Relaxed structures: BeAg2GeS4

In BeAg2GeS4, every Ge atom was replaced by Si or Pb. Each began in the structure of BeAg2GeS4, and the atoms and the lattice relaxed within its symmetry.

BeAg2SiS4 (I-4), relaxed in PBEsol:
{"group": "I-4", "cell": {"a": 5.518, "c": 9.747}, "sites": [["Ag", "2a", 0, 0, 0], ["Ag", "2d", 0, 0.5, 0.75], ["Be", "2b", 0, 0, 0.5], ["S", "8g", 0.1922, 0.248, 0.3774], ["Si", "2c", 0, 0.5, 0.25]]}

BeAg2PbS4 (I-4), relaxed in PBEsol:
{"group": "I-4", "cell": {"a": 5.648, "c": 10.659}, "sites": [["Ag", "2a", 0, 0, 0], ["Ag", "2d", 0, 0.5, 0.75], ["Be", "2b", 0, 0, 0.5], ["Pb", "2c", 0, 0.5, 0.25], ["S", "8g", 0.2149, 0.7745, 0.6076]]}

BeAg2SiS4 (I-4), held on the lattice of BeAg2GeS4, relaxed in r2SCAN:
{"group": "I-4", "cell": {"a": 5.668, "c": 9.84}, "sites": [["Ag", "2a", 0, 0, 0], ["Ag", "2d", 0, 0.5, 0.75], ["Be", "2b", 0, 0, 0.5], ["S", "8g", 0.1847, 0.2509, 0.3762], ["Si", "2c", 0, 0.5, 0.25]]}

BeAg2SiS4 (I-4), held on the lattice of BeAg2GeS4, relaxed in PBEsol:
{"group": "I-4", "cell": {"a": 5.557, "c": 9.947}, "sites": [["Ag", "2a", 0, 0, 0], ["Ag", "2d", 0, 0.5, 0.75], ["Be", "2b", 0, 0, 0.5], ["S", "8g", 0.1915, 0.2491, 0.3768], ["Si", "2c", 0, 0.5, 0.25]]}
